Relaxed structures from a DFT study of CHCHCHCHCH adsorbed on Si-terminated TaSi2(10-12)

They can include metastable forms and reference structures, such as a clean host or a free molecule. Learned potentials proposed many of the starting structures, and made any amorphous part.

A slab (C5H5Si60Ta27), relaxed in rev-vdW-DF2 with the first 45 atoms held:
97
Lattice="14.3049 0 0 -4.6427 10.6756 0 0 0 22.5" pbc="T T F"
Si 10.787 1.638 6
Si 6.519 2.264 6.038
Si -0.298 5.197 6
Si 9.74 5.822 6.038
Si 2.923 8.755 6
Si -1.344 9.381 6.038
Si 13.721 0.529 6.488
Si 2.636 4.087 6.488
Si 5.857 7.646 6.488
Ta 8.317 0.564 6.88
Si 4.068 1.101 6.86
Ta 11.538 4.123 6.88
Si 7.289 4.66 6.86
Ta 0.454 7.681 6.88
Si 10.509 8.218 6.86
Ta 0.257 3.004 7.31
Ta 3.478 6.563 7.31
Ta 6.698 10.121 7.31
Ta 1.67 0.107 7.74
Ta 4.891 3.665 7.74
Ta 8.112 7.224 7.74
Si 9.069 3.049 7.759
Si -2.015 6.607 7.759
Si 1.205 10.166 7.759
Si 12.182 1.921 8.132
Si 1.098 5.48 8.132
Si 4.319 9.038 8.132
Si 6.761 2.045 8.581
Si 2.493 2.671 8.62
Si 9.981 5.604 8.581
Si 5.714 6.229 8.62
Si -1.103 9.162 8.581
Si 8.935 9.788 8.62
Si 9.695 0.936 9.069
Si -1.389 4.494 9.069
Si 1.831 8.053 9.069
Si 0.042 1.508 9.442
Si 3.263 5.067 9.442
Si 6.483 8.625 9.442
Ta 4.291 0.971 9.461
Ta 7.512 4.53 9.461
Ta 10.733 8.088 9.461
Ta 10.536 3.411 9.891
Ta -0.548 6.97 9.891
Ta 2.672 10.528 9.891
Ta 11.944 0.512 10.299
Si 5.088 3.448 10.345
Ta 0.87 4.077 10.309
Si 8.256 7.008 10.313
Ta 4.09 7.627 10.302
Si -2.839 10.558 10.302
Si 8.187 2.305 10.741
Si 11.409 5.894 10.683
Si 0.312 9.436 10.699
Si 2.697 2.444 11.218
Si 12.782 3.079 11.163
Si 1.683 6.649 11.181
Si 4.919 10.176 11.163
Si 5.931 5.971 11.275
Si 9.135 9.582 11.263
Si 8.886 4.95 11.645
Si 5.668 1.289 11.684
Si -2.223 8.486 11.705
Ta 0.28 1.409 12.022
Ta 3.486 5 12.004
Ta 6.719 8.496 12.027
Si 10.393 1.957 12.167
Si -0.676 5.478 12.227
Si 2.538 9.078 12.248
Ta 3.305 0.228 12.394
Ta 9.755 7.352 12.385
Ta 6.586 3.693 12.549
Ta 11.156 4.504 12.801
Ta 0.037 8.006 12.824
Si 12.187 0.3 12.933
Si 4.325 7.366 12.946
Ta 7.934 1.018 12.977
Si 1.137 3.806 12.952
Si 4.07 2.825 13.193
Si -3.733 9.779 13.245
Si 7.383 6.21 13.252
Si 12.815 2.702 13.573
Si 1.633 6.175 13.597
Si -2.217 6.89 13.612
Si 4.909 9.71 13.569
Si 8.972 3.51 13.734
Si 0.862 10.305 13.699
C 3.967 1.418 14.381
C 6.487 1.995 14.674
H 6.3 3.105 14.806
C 5.309 1.086 14.974
H 3.111 1.235 15.04
C 8.928 2.124 14.954
C 7.716 1.529 15.28
H 9.856 1.768 15.41
H 7.663 0.679 15.971
H 5.257 0.817 16.041

A slab (C5H5Si60Ta27), relaxed in rev-vdW-DF2 with the first 45 atoms held:
97
Lattice="14.3049 0 0 -4.6427 10.6756 0 0 0 22.5" pbc="T T F"
Si 10.787 1.638 6
Si 6.519 2.264 6.038
Si -0.298 5.197 6
Si 9.74 5.822 6.038
Si 2.923 8.755 6
Si -1.344 9.381 6.038
Si 13.721 0.529 6.488
Si 2.636 4.087 6.488
Si 5.857 7.646 6.488
Ta 8.317 0.564 6.88
Si 4.068 1.101 6.86
Ta 11.538 4.123 6.88
Si 7.289 4.66 6.86
Ta 0.454 7.681 6.88
Si 10.509 8.218 6.86
Ta 0.257 3.004 7.31
Ta 3.478 6.563 7.31
Ta 6.698 10.121 7.31
Ta 1.67 0.107 7.74
Ta 4.891 3.665 7.74
Ta 8.112 7.224 7.74
Si 9.069 3.049 7.759
Si -2.015 6.607 7.759
Si 1.205 10.166 7.759
Si 12.182 1.921 8.132
Si 1.098 5.48 8.132
Si 4.319 9.038 8.132
Si 6.761 2.045 8.581
Si 2.493 2.671 8.62
Si 9.981 5.604 8.581
Si 5.714 6.229 8.62
Si -1.103 9.162 8.581
Si 8.935 9.788 8.62
Si 9.695 0.936 9.069
Si -1.389 4.494 9.069
Si 1.831 8.053 9.069
Si 0.042 1.508 9.442
Si 3.263 5.067 9.442
Si 6.483 8.625 9.442
Ta 4.291 0.971 9.461
Ta 7.512 4.53 9.461
Ta 10.733 8.088 9.461
Ta 10.536 3.411 9.891
Ta -0.548 6.97 9.891
Ta 2.672 10.528 9.891
Ta 11.947 0.508 10.287
Si 5.066 3.457 10.342
Ta 0.851 4.083 10.29
Si 8.266 7.01 10.311
Ta 4.1 7.622 10.311
Si -2.829 10.547 10.299
Si 8.163 2.32 10.701
Si 11.401 5.881 10.681
Si 0.321 9.434 10.696
Si 2.667 2.428 11.111
Si 12.791 3.086 11.16
Si 1.693 6.647 11.186
Si 4.911 10.187 11.153
Si 9.149 9.572 11.253
Si 5.926 5.986 11.361
Si 5.653 1.349 11.726
Si 8.847 4.917 11.708
Si -2.208 8.478 11.706
Ta 0.29 1.402 12.021
Ta 3.475 4.951 12.019
Ta 6.723 8.532 12.018
Si 10.467 1.867 12.134
Si -0.677 5.472 12.2
Si 2.504 9.062 12.232
Ta 3.287 0.239 12.371
Ta 9.785 7.343 12.371
Ta 6.545 3.728 12.568
Ta 11.153 4.47 12.813
Ta 0.047 8.01 12.823
Si 12.248 0.264 12.929
Ta 7.944 0.931 12.902
Si 1.14 3.792 12.936
Si 4.283 7.402 12.953
Si 3.806 2.666 13.179
Si -3.705 9.769 13.242
Si 7.483 6.412 13.313
Si 9.033 3.231 13.527
Si 12.81 2.677 13.567
Si 1.583 6.12 13.597
Si -2.209 6.867 13.604
Si 5.009 9.811 13.557
Si 0.832 10.371 13.685
C 7.236 5.002 14.507
C 6.034 4.308 14.83
H 5.09 4.863 14.839
C 6.668 0.495 14.86
C 5.912 2.907 14.944
H 8.169 4.713 15.026
C 6.916 1.869 15.107
H 4.891 2.55 15.153
H 2.651 10.469 15.423
H 7.776 2.113 15.745

A slab (C5H5Si60Ta27), relaxed in rev-vdW-DF2 with the first 45 atoms held:
97
Lattice="14.3049 0 0 -4.6427 10.6756 0 0 0 22.5" pbc="T T F"
Si 10.787 1.638 6
Si 6.519 2.264 6.038
Si -0.298 5.197 6
Si 9.74 5.822 6.038
Si 2.923 8.755 6
Si -1.344 9.381 6.038
Si 13.721 0.529 6.488
Si 2.636 4.087 6.488
Si 5.857 7.646 6.488
Ta 8.317 0.564 6.88
Si 4.068 1.101 6.86
Ta 11.538 4.123 6.88
Si 7.289 4.66 6.86
Ta 0.454 7.681 6.88
Si 10.509 8.218 6.86
Ta 0.257 3.004 7.31
Ta 3.478 6.563 7.31
Ta 6.698 10.121 7.31
Ta 1.67 0.107 7.74
Ta 4.891 3.665 7.74
Ta 8.112 7.224 7.74
Si 9.069 3.049 7.759
Si -2.015 6.607 7.759
Si 1.205 10.166 7.759
Si 12.182 1.921 8.132
Si 1.098 5.48 8.132
Si 4.319 9.038 8.132
Si 6.761 2.045 8.581
Si 2.493 2.671 8.62
Si 9.981 5.604 8.581
Si 5.714 6.229 8.62
Si -1.103 9.162 8.581
Si 8.935 9.788 8.62
Si 9.695 0.936 9.069
Si -1.389 4.494 9.069
Si 1.831 8.053 9.069
Si 0.042 1.508 9.442
Si 3.263 5.067 9.442
Si 6.483 8.625 9.442
Ta 4.291 0.971 9.461
Ta 7.512 4.53 9.461
Ta 10.733 8.088 9.461
Ta 10.536 3.411 9.891
Ta -0.548 6.97 9.891
Ta 2.672 10.528 9.891
Ta 11.954 0.503 10.333
Si 5.049 3.432 10.305
Ta 0.865 4.059 10.296
Si 8.263 6.995 10.314
Ta 4.082 7.632 10.294
Si -2.815 10.552 10.348
Si 8.172 2.329 10.694
Si 11.395 5.886 10.687
Si 0.304 9.448 10.701
Si 1.701 6.626 11.149
Si 2.736 2.472 11.246
Si 12.782 3.075 11.189
Si 5.918 6.009 11.212
Si 9.188 9.545 11.175
Si 4.91 10.196 11.164
Si 5.631 1.349 11.736
Si 8.856 4.926 11.723
Si -2.235 8.464 11.747
Ta 3.529 4.974 12.016
Ta 6.708 8.508 12.015
Ta 0.311 1.399 12.05
Si 10.346 1.963 12.159
Si -0.642 5.436 12.163
Si 2.546 9.035 12.196
Ta 6.535 3.792 12.374
Ta 9.755 7.313 12.44
Ta 3.31 0.245 12.46
Ta 7.911 0.917 12.836
Ta 11.134 4.462 12.817
Ta 0.079 8.013 12.816
Si 1.159 3.864 12.925
Si 4.355 7.407 12.936
Si 12.135 0.251 13.019
Si 7.266 6.212 13.229
Si 4.174 2.691 13.258
Si 9.541 9.832 13.527
Si 12.64 2.571 13.614
Si 8.863 3.323 13.625
Si 1.794 6.28 13.563
Si -2.129 6.764 13.598
Si 4.917 9.788 13.573
Si 1.035 10.397 13.63
C 1.358 0.326 13.865
H 1.125 1.386 14.153
C 9.764 8.344 14.584
C -2.267 10.483 14.748
H 8.894 7.92 15.094
H 3.006 0.536 15.269
C -3.294 8.252 15.314
C -2.266 9.188 15.342
H -3.222 7.44 16.049
H -1.405 8.956 15.975

A slab (C5H5Si60Ta27), relaxed in rev-vdW-DF2 with the first 45 atoms held:
97
Lattice="14.3049 0 0 -4.6427 10.6756 0 0 0 22.5" pbc="T T F"
Si 10.787 1.638 6
Si 6.519 2.264 6.038
Si -0.298 5.197 6
Si 9.74 5.822 6.038
Si 2.923 8.755 6
Si -1.344 9.381 6.038
Si 13.721 0.529 6.488
Si 2.636 4.087 6.488
Si 5.857 7.646 6.488
Ta 8.317 0.564 6.88
Si 4.068 1.101 6.86
Ta 11.538 4.123 6.88
Si 7.289 4.66 6.86
Ta 0.454 7.681 6.88
Si 10.509 8.218 6.86
Ta 0.257 3.004 7.31
Ta 3.478 6.563 7.31
Ta 6.698 10.121 7.31
Ta 1.67 0.107 7.74
Ta 4.891 3.665 7.74
Ta 8.112 7.224 7.74
Si 9.069 3.049 7.759
Si -2.015 6.607 7.759
Si 1.205 10.166 7.759
Si 12.182 1.921 8.132
Si 1.098 5.48 8.132
Si 4.319 9.038 8.132
Si 6.761 2.045 8.581
Si 2.493 2.671 8.62
Si 9.981 5.604 8.581
Si 5.714 6.229 8.62
Si -1.103 9.162 8.581
Si 8.935 9.788 8.62
Si 9.695 0.936 9.069
Si -1.389 4.494 9.069
Si 1.831 8.053 9.069
Si 0.042 1.508 9.442
Si 3.263 5.067 9.442
Si 6.483 8.625 9.442
Ta 4.291 0.971 9.461
Ta 7.512 4.53 9.461
Ta 10.733 8.088 9.461
Ta 10.536 3.411 9.891
Ta -0.548 6.97 9.891
Ta 2.672 10.528 9.891
Ta 11.939 0.522 10.292
Si 5.043 3.457 10.312
Ta 0.879 4.07 10.309
Si 8.26 6.994 10.307
Ta 4.081 7.625 10.3
Si -2.781 10.58 10.342
Si 8.188 2.328 10.678
Si 11.404 5.889 10.696
Si 0.32 9.406 10.73
Si 9.111 9.546 11.15
Si 12.776 3.091 11.175
Si 1.679 6.654 11.204
Si 4.919 10.196 11.166
Si 2.708 2.417 11.335
Si 5.929 6.024 11.262
Si 5.664 1.388 11.657
Si 8.874 4.926 11.714
Si -2.203 8.479 11.711
Ta 0.254 1.406 12.022
Ta 3.494 4.985 12.014
Ta 6.729 8.525 12.025
Si 2.56 9.043 12.146
Si 10.419 1.926 12.204
Si -0.673 5.474 12.197
Ta 6.564 3.795 12.374
Ta 9.766 7.352 12.372
Ta 3.398 0.176 12.539
Ta 7.941 0.936 12.806
Ta 11.134 4.466 12.835
Si 12.208 0.254 12.932
Si 4.347 7.409 12.94
Si 1.112 3.8 12.954
Ta 0.035 8.075 13.001
Si -3.937 9.793 13.165
Si 4.234 2.841 13.297
Si 7.374 6.222 13.254
Si 12.706 2.605 13.582
Si 8.878 3.307 13.603
Si 1.677 6.139 13.607
Si -2.235 6.789 13.576
Si 4.976 9.825 13.574
Si 1.167 10.447 13.662
C 4.071 1.421 14.492
C 2.947 0.59 14.805
H 1.948 1.033 14.869
C 0.822 9.212 14.991
C -1.629 9.854 14.991
H 5.003 1.281 15.072
H -2.605 9.403 15.219
C -0.518 8.973 15.32
H 1.608 8.686 15.538
H -0.759 8.181 16.04

A slab (C5H5Si60Ta27), relaxed in rev-vdW-DF2 with the first 45 atoms held:
97
Lattice="14.3049 0 0 -4.6427 10.6756 0 0 0 22.5" pbc="T T F"
Si 10.787 1.638 6
Si 6.519 2.264 6.038
Si -0.298 5.197 6
Si 9.74 5.822 6.038
Si 2.923 8.755 6
Si -1.344 9.381 6.038
Si 13.721 0.529 6.488
Si 2.636 4.087 6.488
Si 5.857 7.646 6.488
Ta 8.317 0.564 6.88
Si 4.068 1.101 6.86
Ta 11.538 4.123 6.88
Si 7.289 4.66 6.86
Ta 0.454 7.681 6.88
Si 10.509 8.218 6.86
Ta 0.257 3.004 7.31
Ta 3.478 6.563 7.31
Ta 6.698 10.121 7.31
Ta 1.67 0.107 7.74
Ta 4.891 3.665 7.74
Ta 8.112 7.224 7.74
Si 9.069 3.049 7.759
Si -2.015 6.607 7.759
Si 1.205 10.166 7.759
Si 12.182 1.921 8.132
Si 1.098 5.48 8.132
Si 4.319 9.038 8.132
Si 6.761 2.045 8.581
Si 2.493 2.671 8.62
Si 9.981 5.604 8.581
Si 5.714 6.229 8.62
Si -1.103 9.162 8.581
Si 8.935 9.788 8.62
Si 9.695 0.936 9.069
Si -1.389 4.494 9.069
Si 1.831 8.053 9.069
Si 0.042 1.508 9.442
Si 3.263 5.067 9.442
Si 6.483 8.625 9.442
Ta 4.291 0.971 9.461
Ta 7.512 4.53 9.461
Ta 10.733 8.088 9.461
Ta 10.536 3.411 9.891
Ta -0.548 6.97 9.891
Ta 2.672 10.528 9.891
Ta 11.95 0.501 10.298
Si 5.04 3.439 10.302
Ta 0.863 4.068 10.283
Ta 4.08 7.629 10.312
Si -2.817 10.554 10.308
Si 8.281 6.992 10.37
Si 8.186 2.316 10.692
Si 11.39 5.868 10.715
Si 0.301 9.447 10.689
Si 12.779 3.049 11.147
Si 5.972 6.026 11.132
Si 1.697 6.626 11.145
Si 2.699 2.46 11.248
Si 9.17 9.586 11.249
Si 4.922 10.184 11.182
Si 5.633 1.36 11.719
Si 8.921 4.875 11.688
Si -2.241 8.483 11.731
Ta 0.309 1.396 12.012
Ta 3.497 4.952 12.023
Ta 6.734 8.48 12.06
Si 10.375 1.924 12.205
Si -0.652 5.449 12.167
Si 2.49 9.074 12.176
Ta 3.304 0.231 12.386
Ta 6.495 3.792 12.385
Ta 9.726 7.377 12.528
Ta 7.904 0.888 12.805
Ta 0.058 8.033 12.827
Si 12.187 0.298 12.927
Si 1.15 3.872 12.916
Ta 11.202 4.457 12.903
Si 4.274 7.419 12.986
Si 4.135 2.65 13.239
Si -3.71 9.804 13.271
Si 12.992 2.753 13.545
Si 6.202 6.149 13.518
Si 1.809 6.332 13.564
Si -2.103 6.846 13.579
Si 4.845 9.742 13.613
Si 0.987 10.449 13.626
Si 8.723 3.225 13.663
C 7.705 7.412 13.946
H 8.355 5.377 14.113
C 8.666 6.403 14.343
H 7.598 8.25 14.649
C 10.003 3.868 14.863
C 9.871 6.427 15.025
C 10.547 5.128 15.219
H 10.502 3.017 15.344
H 10.226 7.288 15.596
H 11.361 5.125 15.949

A slab (C5H5Si60Ta27), relaxed in rev-vdW-DF2 with the first 45 atoms held:
97
Lattice="14.3049 0 0 -4.6427 10.6756 0 0 0 22.5" pbc="T T F"
Si 10.787 1.638 6
Si 6.519 2.264 6.038
Si -0.298 5.197 6
Si 9.74 5.822 6.038
Si 2.923 8.755 6
Si -1.344 9.381 6.038
Si 13.721 0.529 6.488
Si 2.636 4.087 6.488
Si 5.857 7.646 6.488
Ta 8.317 0.564 6.88
Si 4.068 1.101 6.86
Ta 11.538 4.123 6.88
Si 7.289 4.66 6.86
Ta 0.454 7.681 6.88
Si 10.509 8.218 6.86
Ta 0.257 3.004 7.31
Ta 3.478 6.563 7.31
Ta 6.698 10.121 7.31
Ta 1.67 0.107 7.74
Ta 4.891 3.665 7.74
Ta 8.112 7.224 7.74
Si 9.069 3.049 7.759
Si -2.015 6.607 7.759
Si 1.205 10.166 7.759
Si 12.182 1.921 8.132
Si 1.098 5.48 8.132
Si 4.319 9.038 8.132
Si 6.761 2.045 8.581
Si 2.493 2.671 8.62
Si 9.981 5.604 8.581
Si 5.714 6.229 8.62
Si -1.103 9.162 8.581
Si 8.935 9.788 8.62
Si 9.695 0.936 9.069
Si -1.389 4.494 9.069
Si 1.831 8.053 9.069
Si 0.042 1.508 9.442
Si 3.263 5.067 9.442
Si 6.483 8.625 9.442
Ta 4.291 0.971 9.461
Ta 7.512 4.53 9.461
Ta 10.733 8.088 9.461
Ta 10.536 3.411 9.891
Ta -0.548 6.97 9.891
Ta 2.672 10.528 9.891
Ta 11.955 0.506 10.333
Si 5.049 3.453 10.31
Ta 0.867 4.069 10.301
Si 8.259 6.999 10.305
Ta 4.08 7.633 10.297
Si -2.799 10.562 10.355
Si 8.189 2.33 10.688
Si 11.4 5.887 10.688
Si 0.319 9.401 10.723
Si 2.733 2.474 11.241
Si 12.787 3.075 11.179
Si 1.688 6.643 11.176
Si 9.198 9.578 11.152
Si 4.918 10.187 11.165
Si 5.918 6.024 11.26
Si 5.67 1.385 11.654
Si 8.853 4.916 11.72
Si -2.219 8.455 11.685
Ta 3.509 4.981 12.013
Ta 6.713 8.509 12.034
Ta 0.313 1.405 12.056
Si 10.394 1.936 12.169
Si -0.642 5.446 12.171
Si 2.52 9.078 12.182
Ta 6.542 3.797 12.392
Ta 9.754 7.331 12.366
Ta 3.347 0.233 12.502
Ta 7.937 0.936 12.821
Ta 11.122 4.429 12.805
Si 1.156 3.854 12.941
Si 4.311 7.444 12.929
Si 12.275 0.213 13.018
Ta 0.006 8.104 12.99
Si 4.218 2.703 13.205
Si 7.347 6.215 13.252
Si -2.229 6.696 13.503
Si 9.737 9.682 13.498
Si 12.649 2.565 13.595
Si 8.87 3.306 13.611
Si 1.751 6.244 13.581
Si 5.022 9.867 13.58
Si 1.088 10.573 13.713
C 1.381 0.38 13.928
H 0.949 1.361 14.246
H -2.51 8.751 14.578
C 2.587 0.11 14.684
C -1.635 9.416 14.661
C 0.814 9.286 15.019
C -0.47 8.792 15.257
H 2.995 0.826 15.4
H 1.666 8.861 15.558
H -0.641 7.959 15.947
